Relaxed structures from a DFT study of the Σ25 (430)[001] symmetric tilt grain boundary in rock-salt TiN

They can include metastable forms and reference structures, such as a clean host or a free molecule. Learned potentials proposed many of the starting structures, and made any amorphous part.

One form of the boundary (58 N and 58 Ti atoms), relaxed in r2SCAN:
116
Lattice="4.2322 0 0 2.1161 10.5805 0 0 0 25.2671" pbc="T T T"
N 2.116 9.172 0.242
Ti 4.232 9.16 0.248
Ti 2.116 1.516 0.568
N 4.232 1.484 0.604
Ti 2.116 4.468 0.992
N 4.232 4.471 1.032
N 4.232 7.511 1.535
Ti 2.116 7.471 1.573
Ti 2.116 10.428 1.921
N 4.232 10.413 1.938
N 2.116 2.736 2.26
Ti 4.232 2.771 2.283
N 2.116 5.777 2.694
Ti 4.232 5.784 2.675
Ti 4.232 8.72 3.312
N 2.116 8.753 3.315
Ti 2.116 1.064 3.643
N 4.232 1.093 3.604
Ti 2.116 4.09 3.839
N 4.232 4.03 3.893
N 4.232 7.15 4.59
Ti 2.116 7.244 4.839
Ti 2.116 10.098 5.039
N 4.232 10.045 5.06
N 2.116 2.409 5.215
Ti 4.232 2.397 5.233
Ti 4.232 5.348 5.393
N 2.116 5.356 5.426
Ti 4.232 8.533 6.43
N 2.116 8.429 6.535
N 4.232 0.828 6.711
Ti 2.116 3.814 6.745
N 4.232 3.77 6.742
Ti 2.116 0.852 6.756
N 2.116 5.279 8.072
Ti 4.232 5.282 8.127
Ti 2.116 9.845 8.134
N 2.116 2.336 8.226
Ti 4.232 2.316 8.223
N 4.232 9.889 8.287
N 4.232 6.98 9.064
Ti 2.116 6.876 9.174
Ti 2.116 3.912 9.602
N 4.232 3.951 9.606
Ti 2.116 1.008 9.819
N 4.232 0.983 9.797
Ti 4.232 8.66 10.132
N 2.116 8.696 10.163
N 2.116 5.68 10.813
Ti 4.232 5.684 10.874
N 2.116 2.639 11.216
Ti 4.232 2.677 11.226
Ti 2.116 10.324 11.476
N 4.232 10.334 11.515
N 4.232 7.434 11.945
Ti 2.116 7.433 12.002
Ti 2.116 4.371 12.478
N 4.232 4.353 12.489
Ti 2.116 1.42 12.882
N 4.232 1.409 12.876
N 2.116 9.097 13.237
Ti 4.232 9.065 13.201
Ti 4.232 6.112 13.626
N 2.116 6.109 13.665
N 2.116 3.07 14.169
Ti 4.232 3.109 14.207
N 2.116 0.168 14.571
Ti 4.232 0.153 14.555
Ti 2.116 7.809 14.917
N 4.232 7.844 14.894
Ti 2.116 4.797 15.308
N 4.232 4.803 15.327
N 4.232 1.827 15.949
Ti 2.116 1.861 15.946
N 2.116 9.487 16.238
Ti 4.232 9.516 16.277
Ti 4.232 6.491 16.473
N 2.116 6.55 16.527
N 2.116 3.43 17.223
Ti 4.232 3.336 17.472
N 2.116 0.535 17.694
Ti 4.232 0.483 17.673
N 4.232 8.171 17.849
Ti 2.116 8.184 17.867
Ti 2.116 5.233 18.026
N 4.232 5.224 18.06
Ti 2.116 2.048 19.064
N 4.232 2.151 19.168
N 2.116 9.752 19.345
N 2.116 6.81 19.376
Ti 4.232 6.766 19.378
Ti 4.232 9.728 19.389
N 4.232 5.301 20.705
Ti 4.232 0.736 20.768
Ti 2.116 5.299 20.761
N 2.116 0.691 20.921
N 4.232 8.245 20.859
Ti 2.116 8.264 20.857
N 2.116 3.6 21.697
Ti 4.232 3.704 21.808
N 2.116 6.63 22.239
Ti 4.232 6.669 22.235
N 2.116 9.598 22.43
Ti 4.232 9.572 22.453
Ti 2.116 1.92 22.766
N 4.232 1.885 22.796
N 4.232 4.901 23.447
Ti 2.116 4.897 23.508
N 4.232 7.941 23.85
Ti 2.116 7.903 23.859
N 2.116 0.246 24.149
Ti 4.232 0.257 24.109
N 2.116 3.146 24.579
Ti 4.232 3.148 24.636
N 2.116 6.227 25.122
Ti 4.232 6.21 25.112

One form of the boundary (112 N and 112 Ti atoms), relaxed in r2SCAN:
224
Lattice="8.4644 0 0 2.1161 10.5805 0 0 0 24.3657" pbc="T T T"
N 1.056 0.665 0.241
Ti 3.176 0.669 0.235
N 5.293 0.67 0.245
Ti 7.404 0.635 0.251
N 1.056 3.593 0.697
Ti 3.172 3.585 0.738
N 5.292 3.611 0.718
Ti 7.408 3.594 0.731
N 5.289 6.53 0.988
N 9.524 6.529 0.982
Ti 3.172 6.58 0.973
Ti 7.409 6.561 0.987
Ti 3.141 9.523 1.327
Ti 7.441 9.525 1.326
N 9.521 9.505 1.35
N 5.292 9.557 1.411
N 3.174 1.964 2.032
Ti 1.046 1.947 2.112
Ti 5.303 1.936 2.103
N 7.407 1.93 2.07
Ti 1.073 4.856 2.378
N 3.172 4.85 2.378
Ti 5.276 4.865 2.375
N 7.409 4.865 2.363
N 3.174 7.816 2.6
Ti 5.29 7.82 2.57
N 7.407 7.819 2.6
Ti 9.523 7.84 2.553
Ti 3.175 0.188 3.098
N 1.052 0.324 3.268
N 5.298 0.326 3.274
Ti 7.407 0.485 3.619
N 1.067 3.219 3.848
N 5.282 3.215 3.849
Ti 7.408 3.282 3.85
Ti 3.174 3.167 3.951
Ti 3.168 6.19 3.954
N 5.288 6.194 3.958
Ti 7.413 6.182 3.958
N 9.525 6.201 3.952
Ti 3.17 9.139 4.081
N 5.291 9.128 4.144
Ti 7.412 9.137 4.082
N 9.523 9.153 4.107
N 7.408 1.64 5.352
Ti 1.059 1.752 5.448
Ti 5.291 1.752 5.449
Ti 1.059 4.657 5.446
N 3.175 4.664 5.439
N 3.175 7.6 5.448
Ti 5.291 7.641 5.434
N 7.407 7.6 5.448
N 3.175 1.64 5.545
Ti 5.291 4.657 5.45
N 7.407 4.664 5.457
Ti 9.523 7.641 5.463
Ti 3.18 9.137 6.814
Ti 7.402 9.139 6.815
N 9.523 9.128 6.753
N 5.291 9.153 6.79
Ti 7.406 3.167 6.946
Ti 3.181 6.182 6.938
N 5.293 6.201 6.944
Ti 7.401 6.19 6.943
N 9.521 6.194 6.938
N 1.05 3.215 7.047
N 5.299 3.219 7.048
Ti 3.175 3.282 7.047
Ti 3.175 0.485 7.277
N 1.066 0.326 7.622
N 5.284 0.324 7.628
Ti 7.407 0.188 7.798
N 3.175 7.819 8.296
Ti 5.291 7.84 8.343
N 7.406 7.816 8.296
Ti 9.523 7.82 8.326
Ti 1.044 4.865 8.522
N 3.177 4.865 8.534
Ti 5.305 4.856 8.519
N 7.404 4.85 8.519
Ti 1.071 1.936 8.794
N 3.175 1.93 8.826
Ti 5.278 1.947 8.785
N 7.406 1.964 8.864
N 5.289 9.505 9.546
N 9.524 9.557 9.485
Ti 3.209 9.525 9.57
Ti 7.373 9.523 9.569
N 5.292 6.529 9.914
N 9.521 6.53 9.908
Ti 3.177 6.561 9.909
Ti 7.405 6.58 9.923
N 1.06 3.611 10.178
Ti 3.176 3.594 10.165
N 5.289 3.593 10.2
Ti 7.404 3.585 10.158
Ti 3.172 0.635 10.646
N 1.061 0.67 10.651
N 5.288 0.665 10.656
Ti 7.408 0.669 10.661
N 3.177 8.235 11.206
N 7.404 8.231 11.197
Ti 9.53 8.263 11.214
Ti 5.283 8.23 11.261
N 3.174 5.29 11.54
Ti 5.291 5.283 11.538
N 7.406 5.29 11.54
Ti 9.522 5.297 11.541
Ti 1.066 2.35 11.818
N 3.171 2.346 11.874
Ti 5.283 2.318 11.866
N 7.409 2.349 11.882
Ti 3.176 9.945 12.434
N 5.287 9.91 12.428
Ti 7.405 9.911 12.418
N 9.524 9.915 12.424
Ti 3.172 6.987 12.914
N 5.289 6.969 12.901
Ti 7.409 6.995 12.921
N 9.524 6.987 12.88
Ti 3.171 4.019 13.17
Ti 7.408 4 13.156
N 1.057 4.051 13.165
N 5.291 4.051 13.171
N 1.059 1.075 13.533
Ti 3.139 1.055 13.509
Ti 7.44 1.057 13.51
N 5.289 1.023 13.594
N 7.406 8.617 14.215
Ti 5.277 8.644 14.285
Ti 9.534 8.633 14.295
N 3.173 8.65 14.253
N 3.171 5.715 14.545
Ti 5.304 5.715 14.557
N 7.409 5.73 14.561
Ti 9.507 5.724 14.561
Ti 1.057 2.741 14.736
N 3.173 2.762 14.783
Ti 5.29 2.761 14.753
N 7.407 2.765 14.783
Ti 7.406 10.393 15.281
N 5.282 10.254 15.457
N 9.529 10.256 15.451
Ti 3.173 10.095 15.802
Ti 3.173 7.298 16.032
N 5.298 7.365 16.032
N 9.514 7.361 16.031
N 1.056 4.379 16.135
Ti 3.168 4.398 16.141
N 5.292 4.386 16.141
Ti 7.412 4.39 16.137
Ti 7.406 7.413 16.134
N 1.057 1.428 16.29
Ti 3.168 1.444 16.265
Ti 7.411 1.441 16.264
N 5.29 1.453 16.327
N 3.173 8.941 17.535
Ti 1.057 2.939 17.645
Ti 5.289 2.939 17.617
N 3.174 2.981 17.631
N 7.406 2.981 17.631
N 3.174 5.917 17.64
Ti 5.29 5.923 17.633
N 7.406 5.917 17.622
Ti 9.522 5.923 17.629
Ti 5.289 8.828 17.632
Ti 9.521 8.828 17.63
N 7.405 8.941 17.728
N 1.058 1.453 18.936
Ti 3.179 1.441 18.998
N 5.289 1.428 18.973
Ti 7.4 1.444 18.997
N 1.06 4.386 19.121
Ti 3.18 4.39 19.126
N 5.288 4.379 19.127
Ti 7.4 4.398 19.121
Ti 3.174 7.413 19.128
Ti 7.405 7.298 19.23
N 5.281 7.361 19.231
N 9.53 7.365 19.23
Ti 7.405 10.095 19.46
N 5.297 10.256 19.811
N 9.514 10.254 19.805
Ti 3.173 10.393 19.981
Ti 5.29 2.741 20.526
Ti 1.058 2.761 20.509
N 3.174 2.765 20.479
N 7.405 2.762 20.479
N 3.176 5.73 20.701
Ti 5.275 5.724 20.702
N 7.404 5.715 20.717
Ti 9.537 5.715 20.705
N 3.174 8.617 21.047
Ti 5.302 8.633 20.967
Ti 9.509 8.644 20.977
N 7.405 8.65 21.009
N 1.056 1.023 21.668
N 5.292 1.075 21.729
Ti 3.207 1.057 21.752
Ti 7.371 1.055 21.753
Ti 3.176 4 22.106
Ti 7.404 4.019 22.092
N 1.059 4.051 22.091
N 5.289 4.051 22.097
Ti 3.176 6.995 22.341
Ti 7.404 6.987 22.348
N 5.292 6.987 22.382
N 9.521 6.969 22.361
Ti 3.172 9.911 22.844
N 5.292 9.915 22.839
Ti 7.408 9.945 22.828
N 9.519 9.91 22.834
Ti 1.051 2.318 23.396
N 3.177 2.349 23.38
N 7.404 2.346 23.388
Ti 5.298 2.35 23.444
Ti 1.059 5.283 23.724
N 3.174 5.29 23.722
Ti 5.29 5.297 23.721
N 7.406 5.29 23.722
Ti 9.515 8.23 24.001
Ti 5.298 8.263 24.049
N 3.171 8.231 24.065
N 7.409 8.235 24.057

One form of the boundary (114 N and 114 Ti atoms), relaxed in r2SCAN:
228
Lattice="8.4644 0 0 -2.1161 10.5805 0 0 0 25.0137" pbc="T T T"
Ti -0.002 6.18 0.189
N 2.113 6.198 0.184
Ti 4.223 6.164 0.166
N 6.341 6.201 0.18
Ti -0.005 9.139 0.569
N 2.113 9.13 0.564
Ti 4.226 9.145 0.569
N 6.341 9.14 0.567
N 4.225 1.445 0.905
N -0.006 1.462 0.921
Ti 2.11 1.514 0.895
Ti 6.338 1.499 0.897
Ti 6.321 4.461 1.328
N -0.008 4.459 1.357
Ti 2.13 4.476 1.37
N 4.225 4.464 1.373
Ti 2.126 7.425 1.911
Ti 6.326 7.431 1.892
N -0.005 7.483 1.866
N 4.226 7.454 1.889
N -0.006 10.386 2.247
N 4.226 10.394 2.234
Ti 6.344 10.388 2.238
Ti 2.107 10.369 2.256
Ti 4.226 2.73 2.533
N 2.109 2.721 2.591
N 6.339 2.72 2.578
Ti -0.01 2.767 2.578
Ti 0.007 5.767 3.029
N 6.332 5.781 3.052
N 2.126 5.794 3.154
Ti 4.213 5.833 3.28
Ti -0.028 8.69 3.639
N 2.113 8.723 3.634
N 6.338 8.728 3.62
Ti 4.253 8.759 3.601
Ti 6.344 1.03 3.937
N -0.002 1.066 3.907
Ti 2.113 1.055 3.926
N 4.228 1.073 3.897
Ti 2.173 4.024 4.138
N -0.002 4.01 4.181
N 4.215 4.006 4.177
Ti 6.265 4.068 4.152
N 0.006 7.099 4.897
N 4.208 7.112 4.973
Ti 2.174 7.195 4.975
Ti 6.285 7.132 5.054
N 4.229 10.031 5.345
Ti 6.367 10.054 5.349
N -0.003 9.995 5.357
Ti 2.089 10.062 5.355
Ti 0.002 2.413 5.489
N 2.115 2.369 5.496
Ti 4.231 2.419 5.486
N 6.349 2.377 5.491
Ti -0.083 5.308 5.675
N 6.45 5.303 5.698
Ti 4.224 8.479 6.6
Ti 0.01 8.415 6.714
N 2.13 8.388 6.806
N 6.33 8.384 6.813
N 0 0.815 6.968
Ti 2.111 0.811 6.999
N 4.233 0.819 6.968
Ti 6.355 0.824 7.024
N 0.01 3.762 6.99
Ti 2.172 3.77 6.997
N 4.227 3.755 6.966
Ti 6.301 3.8 6.977
N 2.143 5.341 8.153
Ti 4.238 5.24 8.255
Ti 0.025 5.298 8.33
N 6.347 5.286 8.275
Ti 0.002 2.328 8.441
N 2.12 2.353 8.438
Ti 4.235 2.277 8.456
N 6.348 2.344 8.46
N 0.003 9.905 8.531
Ti 2.12 9.873 8.461
N 4.235 9.917 8.545
Ti 6.35 9.853 8.47
N 0.008 7.013 9.239
N 4.245 6.987 9.238
Ti 2.15 6.899 9.339
Ti 6.335 6.905 9.329
Ti 6.369 3.949 9.818
N 0.009 3.973 9.816
Ti 2.112 3.971 9.805
N 4.236 4.002 9.785
N 0.004 1.003 10.028
N 4.238 0.996 10.039
Ti 2.127 1.061 10.052
Ti 6.344 1.052 10.058
Ti 0.002 8.688 10.32
Ti 4.243 8.711 10.289
N 2.126 8.709 10.361
N 6.353 8.705 10.375
N 2.128 5.71 10.996
N 6.354 5.71 11.001
Ti 0.008 5.708 11.078
Ti 4.241 5.717 11.076
Ti 0.011 2.706 11.433
N 2.124 2.683 11.423
Ti 4.232 2.713 11.428
N 6.352 2.678 11.432
Ti 2.122 10.335 11.69
N 4.24 10.341 11.722
Ti 6.354 10.338 11.688
N 0.003 10.358 11.713
N 4.237 7.436 12.161
Ti 6.355 7.448 12.172
N 0.009 7.453 12.15
Ti 2.124 7.45 12.153
N 0.007 4.379 12.687
Ti 2.126 4.417 12.673
N 4.235 4.382 12.691
Ti 6.35 4.4 12.696
N 0.007 1.441 13.074
Ti 2.122 1.435 13.076
Ti 6.354 1.442 13.075
N 4.235 1.45 13.071
Ti 0.01 9.082 13.403
N 2.123 9.136 13.412
Ti 4.238 9.067 13.402
N 6.355 9.118 13.428
Ti 0.028 6.12 13.834
N 2.124 6.116 13.88
Ti 4.218 6.105 13.877
N 6.357 6.122 13.864
Ti 0.022 3.149 14.398
N 2.122 3.126 14.396
N 6.353 3.097 14.373
Ti 4.222 3.155 14.418
Ti 0.004 0.193 14.745
N 2.122 0.186 14.741
Ti 4.241 0.211 14.763
N 6.354 0.195 14.754
Ti 2.122 7.85 15.04
Ti 6.358 7.813 15.084
N 0.009 7.86 15.085
N 4.239 7.86 15.098
Ti 6.342 4.813 15.536
N 0.016 4.799 15.558
N 4.222 4.787 15.661
Ti 2.135 4.747 15.787
Ti 2.095 1.821 16.108
N 0.011 1.853 16.127
N 4.235 1.858 16.141
Ti 6.376 1.891 16.146
N 2.121 9.508 16.404
Ti 4.235 9.525 16.433
N 6.351 9.515 16.414
Ti 0.004 9.551 16.444
Ti 4.175 6.557 16.645
Ti 0.084 6.512 16.658
N 2.133 6.574 16.684
N 6.35 6.571 16.688
N 6.342 3.482 17.404
Ti 4.175 3.386 17.482
N 2.14 3.468 17.479
Ti 0.063 3.448 17.561
Ti -0.019 0.526 17.855
N 2.12 0.55 17.852
Ti 4.259 0.518 17.861
N 6.351 0.585 17.864
N -0.001 8.203 17.998
Ti 2.117 8.161 17.993
N 4.233 8.212 18.003
Ti 6.346 8.168 17.996
N -0.102 5.277 18.204
Ti 6.431 5.272 18.182
Ti 2.124 2.101 19.106
Ti 6.338 2.166 19.221
N 0.018 2.197 19.319
N 4.218 2.192 19.313
Ti 0.047 6.781 19.484
N 2.122 6.826 19.473
Ti 4.177 6.811 19.504
N 6.338 6.819 19.496
Ti -0.007 9.756 19.53
N 2.115 9.761 19.475
Ti 4.237 9.769 19.506
N 6.348 9.766 19.475
N 4.206 5.239 20.659
N 0.002 5.294 20.782
Ti 2.11 5.341 20.762
Ti 6.323 5.282 20.837
N 4.228 8.227 20.945
Ti 6.346 8.252 20.948
Ti -0.002 0.727 20.977
Ti 4.228 0.708 20.968
N 6.346 0.676 21.038
N 0 8.236 20.967
Ti 2.113 8.303 20.963
N 2.113 0.663 21.052
N 2.103 3.593 21.745
N 6.34 3.568 21.745
Ti 0.013 3.676 21.836
Ti 4.198 3.681 21.846
Ti -0.021 6.632 22.325
N 2.112 6.579 22.292
Ti 4.236 6.609 22.312
N 6.339 6.608 22.323
N 2.11 9.585 22.546
N 6.344 9.578 22.535
Ti 0.004 9.528 22.565
Ti 4.222 9.519 22.559
Ti 2.105 1.869 22.796
Ti 6.347 1.892 22.827
N -0.004 1.875 22.882
N 4.222 1.872 22.868
N -0.006 4.87 23.508
N 4.221 4.871 23.503
Ti 2.107 4.864 23.583
Ti 6.341 4.873 23.585
N -0.003 7.903 23.939
Ti 2.116 7.868 23.935
N 4.225 7.898 23.93
Ti 6.338 7.874 23.939
Ti -0.006 0.243 24.195
N 2.108 0.239 24.229
Ti 4.226 0.245 24.197
N 6.345 0.223 24.22
Ti -0.007 3.133 24.679
N 2.111 3.144 24.668
Ti 4.224 3.13 24.66
N 6.339 3.127 24.657

One form of the boundary (56 N and 56 Ti atoms), relaxed in r2SCAN:
112
Lattice="4.2322 0 0 2.1161 10.5805 0 0 0 25.5983" pbc="T T T"
Ti 3.174 8.413 0.011
N 5.29 8.417 0.011
Ti 1.058 0.849 0.449
N 3.174 0.894 0.494
Ti 1.058 3.809 0.925
N 3.174 3.844 0.89
N 3.174 6.736 1.293
Ti 5.29 6.772 1.258
N 3.174 9.687 1.69
Ti 5.29 9.731 1.734
N 1.058 2.163 2.173
Ti 3.174 2.167 2.172
N 1.058 5.076 2.626
Ti 3.174 5.052 2.637
N 5.29 7.991 2.943
Ti 3.174 7.978 2.994
Ti 1.058 0.453 3.284
N 3.174 0.437 3.372
N 3.174 3.428 3.95
Ti 1.058 3.434 4.064
N 3.174 6.336 4.332
Ti 5.29 6.376 4.301
N 3.174 9.281 4.599
Ti 5.29 9.268 4.561
Ti 3.174 1.602 4.981
N 1.058 1.684 5.067
Ti 3.174 4.809 5.628
N 1.058 4.728 5.714
Ti 3.174 7.635 6.017
N 5.29 7.626 5.983
Ti 3.174 10.568 6.072
N 3.174 0.024 6.157
Ti 5.29 5.885 7.491
N 3.174 5.974 7.491
N 3.174 9.057 7.491
Ti 5.29 9.098 7.491
N 3.174 0.024 8.826
Ti 3.174 10.568 8.911
Ti 3.174 7.635 8.966
N 5.29 7.626 8.999
N 1.058 4.728 9.268
Ti 3.174 4.809 9.355
N 1.058 1.684 9.916
Ti 3.174 1.602 10.001
N 3.174 9.281 10.383
Ti 5.29 9.268 10.421
N 3.174 6.336 10.65
Ti 5.29 6.376 10.682
Ti 1.058 3.434 10.919
N 3.174 3.428 11.032
N 3.174 0.437 11.611
Ti 1.058 0.453 11.699
Ti 3.174 7.978 11.989
N 5.29 7.991 12.04
Ti 3.174 5.052 12.346
N 1.058 5.076 12.356
N 1.058 2.163 12.81
Ti 3.174 2.167 12.811
Ti 5.29 9.731 13.249
N 3.174 9.687 13.293
N 3.174 6.736 13.689
Ti 5.29 6.772 13.724
Ti 1.058 3.809 14.057
N 3.174 3.844 14.092
Ti 1.058 0.849 14.533
N 3.174 0.894 14.489
Ti 3.174 8.413 14.971
N 5.29 8.417 14.972
Ti 3.174 5.529 15.436
N 5.29 5.504 15.425
N 1.058 2.59 15.742
Ti 3.174 2.602 15.793
Ti 5.29 10.128 16.083
N 3.174 10.144 16.171
N 3.174 7.152 16.749
Ti 5.29 7.146 16.863
Ti 1.058 4.205 17.1
N 3.174 4.245 17.131
Ti 1.058 1.312 17.361
N 3.174 1.299 17.398
Ti 3.174 8.979 17.78
N 5.29 8.896 17.866
Ti 3.174 5.771 18.427
N 5.29 5.853 18.513
Ti 3.174 2.945 18.816
N 1.058 2.954 18.783
Ti 3.174 0.013 18.871
N 3.174 10.556 18.956
Ti 1.058 1.483 20.29
N 3.174 1.524 20.29
N 3.174 4.606 20.29
Ti 1.058 4.695 20.29
N 3.174 10.556 21.625
Ti 3.174 0.013 21.71
Ti 3.174 2.945 21.765
N 1.058 2.954 21.798
N 5.29 5.853 22.067
Ti 3.174 5.771 22.154
N 5.29 8.896 22.715
Ti 3.174 8.979 22.8
Ti 1.058 1.312 23.22
N 3.174 1.299 23.182
N 3.174 4.245 23.449
Ti 1.058 4.205 23.481
Ti 5.29 7.146 23.718
N 3.174 7.152 23.832
N 3.174 10.144 24.41
Ti 5.29 10.128 24.498
N 1.058 2.59 24.839
Ti 3.174 2.602 24.788
Ti 3.174 5.529 25.145
N 5.29 5.504 25.156

One form of the boundary (54 N and 54 Ti atoms), relaxed in r2SCAN:
108
Lattice="4.2322 0 0 2.1161 10.5805 0 0 0 24.9483" pbc="T T T"
Ti 1.058 0.956 0.434
N 3.174 0.999 0.468
Ti 1.058 3.936 0.913
N 3.174 4.001 0.9
Ti 5.29 6.918 1.21
N 3.174 6.915 1.254
N 3.174 9.838 1.66
Ti 5.29 9.891 1.705
N 1.058 2.29 2.159
Ti 3.174 2.296 2.205
N 1.058 5.222 2.581
Ti 3.174 5.199 2.58
Ti 3.174 8.155 2.942
N 5.29 8.165 2.898
Ti 1.058 0.589 3.296
N 3.174 0.588 3.378
N 3.174 3.542 3.907
Ti 1.058 3.551 4.015
N 3.174 6.471 4.234
Ti 5.29 6.549 4.23
Ti 5.29 9.453 4.541
N 3.174 9.468 4.608
Ti 3.174 1.735 5.018
N 1.058 1.808 5.059
Ti 3.174 4.91 5.513
N 1.058 4.856 5.577
Ti 3.174 7.72 5.893
N 5.29 7.758 5.89
Ti 1.058 0.1 6.202
N 3.174 0.234 6.342
Ti 5.29 5.946 7.341
N 3.174 6.069 7.296
Ti 5.29 9.102 7.345
N 3.174 9.125 7.426
Ti 3.174 7.647 8.755
N 5.29 7.57 8.784
N 1.058 4.659 8.949
Ti 3.174 4.746 9.018
N 1.058 1.551 9.477
Ti 3.174 1.547 9.564
N 3.174 9.123 10.157
Ti 5.29 9.108 10.187
N 3.174 6.228 10.368
Ti 5.29 6.254 10.41
Ti 1.058 3.317 10.478
N 3.174 3.241 10.621
Ti 1.058 0.302 11.086
N 3.174 0.32 11.153
Ti 3.174 7.837 11.739
N 5.29 7.879 11.728
N 1.058 4.91 12.018
Ti 3.174 4.861 11.99
N 1.058 1.984 12.423
Ti 3.174 1.983 12.408
N 3.174 9.581 12.942
Ti 5.29 9.625 12.908
N 3.174 6.579 13.375
Ti 5.29 6.645 13.387
Ti 1.058 3.663 13.684
N 3.174 3.666 13.729
N 3.174 0.742 14.134
Ti 1.058 0.69 14.179
N 5.29 8.29 14.633
Ti 3.174 8.285 14.679
Ti 3.174 5.382 15.054
N 5.29 5.358 15.056
N 1.058 2.415 15.372
Ti 3.174 2.425 15.416
Ti 5.29 9.991 15.77
N 3.174 9.993 15.852
N 3.174 7.038 16.381
Ti 5.29 7.03 16.489
Ti 1.058 4.032 16.704
N 3.174 4.109 16.708
Ti 1.058 1.127 17.015
N 3.174 1.113 17.082
Ti 3.174 8.845 17.493
N 5.29 8.773 17.534
Ti 3.174 5.67 17.987
N 5.29 5.724 18.051
N 1.058 2.822 18.364
Ti 3.174 2.86 18.367
Ti 5.29 10.48 18.676
N 3.174 10.347 18.817
Ti 1.058 1.479 19.819
N 3.174 4.512 19.77
Ti 1.058 4.634 19.816
N 3.174 1.455 19.9
Ti 3.174 2.933 21.229
N 1.058 3.011 21.258
N 5.29 5.921 21.423
Ti 3.174 5.835 21.492
Ti 3.174 9.033 22.038
N 5.29 9.029 21.951
N 3.174 1.457 22.631
Ti 1.058 1.472 22.661
N 3.174 4.353 22.842
Ti 1.058 4.326 22.885
Ti 5.29 7.264 22.952
N 3.174 7.339 23.095
N 3.174 10.26 23.627
Ti 5.29 10.278 23.561
N 1.058 2.702 24.203
Ti 3.174 2.743 24.214
Ti 3.174 5.719 24.464
N 5.29 5.67 24.492
Ti 3.174 8.597 24.883
N 5.29 8.597 24.898

The cleaved cell (58 N and 58 Ti atoms), relaxed in r2SCAN:
116
Lattice="4.2322 0 0 2.1161 10.5805 0 0 0 38.2671" pbc="T T F"
N 2.116 1.945 6.095
Ti 4.232 1.965 6.279
N 4.232 3.645 7.249
Ti 2.116 3.567 7.416
N 4.232 0.593 7.657
Ti 2.116 0.729 7.794
N 2.116 5.311 8.507
Ti 4.232 5.18 8.659
N 2.116 2.313 8.998
Ti 4.232 2.333 8.989
N 4.232 9.957 9.339
Ti 2.116 10.082 9.407
N 4.232 6.906 9.773
Ti 2.116 6.811 9.852
Ti 2.116 3.955 10.262
N 4.232 4.015 10.269
N 4.232 1.026 10.66
Ti 2.116 1.067 10.707
Ti 4.232 8.627 10.867
N 2.116 8.65 10.977
N 2.116 5.678 11.494
Ti 4.232 5.704 11.57
Ti 4.232 2.704 11.933
N 2.116 2.716 11.978
Ti 2.116 10.315 12.344
N 4.232 10.345 12.312
Ti 2.116 7.423 12.706
N 4.232 7.416 12.698
Ti 2.116 4.414 13.199
N 4.232 4.38 13.21
N 4.232 1.444 13.634
Ti 2.116 1.455 13.689
N 2.116 9.092 14.025
Ti 4.232 9.057 13.97
N 2.116 6.124 14.416
Ti 4.232 6.124 14.402
N 2.116 3.105 14.921
Ti 4.232 3.145 14.947
N 2.116 0.185 15.331
Ti 4.232 0.194 15.349
Ti 2.116 7.815 15.667
N 4.232 7.852 15.663
Ti 2.116 4.81 16.06
N 4.232 4.813 16.092
N 4.232 1.846 16.707
Ti 2.116 1.869 16.708
N 2.116 9.496 16.998
Ti 4.232 9.519 17.021
Ti 4.232 6.497 17.229
N 2.116 6.561 17.287
N 2.116 3.441 17.987
Ti 4.232 3.344 18.227
N 2.116 0.549 18.449
Ti 4.232 0.487 18.436
Ti 2.116 8.193 18.63
N 4.232 8.188 18.62
Ti 2.116 5.243 18.792
N 4.232 5.234 18.823
Ti 2.116 2.071 19.822
N 4.232 2.169 19.921
N 2.116 6.823 20.14
Ti 4.232 6.768 20.144
N 2.116 9.768 20.111
Ti 4.232 9.768 20.161
Ti 4.232 0.766 21.514
Ti 2.116 5.313 21.531
N 4.232 5.308 21.473
Ti 2.116 8.283 21.619
N 4.232 8.259 21.614
N 2.116 0.716 21.69
N 2.116 3.636 22.51
Ti 4.232 3.741 22.617
N 2.116 6.644 23.006
Ti 4.232 6.682 23.005
N 2.116 9.623 23.191
Ti 4.232 9.588 23.212
Ti 2.116 1.905 23.493
N 4.232 1.913 23.566
N 4.232 4.921 24.233
Ti 2.116 4.926 24.313
Ti 2.116 7.916 24.615
N 4.232 7.966 24.612
N 2.116 0.303 24.918
Ti 4.232 0.286 24.851
N 2.116 3.204 25.39
Ti 4.232 3.21 25.487
N 2.116 6.232 25.913
Ti 4.232 6.218 25.862
N 2.116 9.188 26.233
Ti 4.232 9.218 26.236
Ti 2.116 1.595 26.645
N 4.232 1.553 26.671
Ti 2.116 4.491 27.122
N 4.232 4.516 27.152
N 4.232 7.501 27.514
Ti 2.116 7.491 27.566
Ti 2.116 10.475 27.838
N 4.232 10.444 27.939
N 2.116 2.806 28.397
Ti 4.232 2.805 28.515
N 2.116 5.807 28.843
Ti 4.232 5.845 28.808
Ti 4.232 8.696 29.237
N 2.116 8.759 29.23
Ti 2.116 1.02 29.536
N 4.232 1.122 29.637
Ti 2.116 4.211 30.009
N 4.232 4.115 30.101
N 4.232 7.063 30.573
Ti 2.116 7.064 30.723
Ti 2.116 10.011 30.745
N 4.232 10.098 30.911
Ti 4.232 5.321 31.569
N 2.116 5.267 31.742
Ti 4.232 8.524 31.992
N 2.116 8.518 32.172
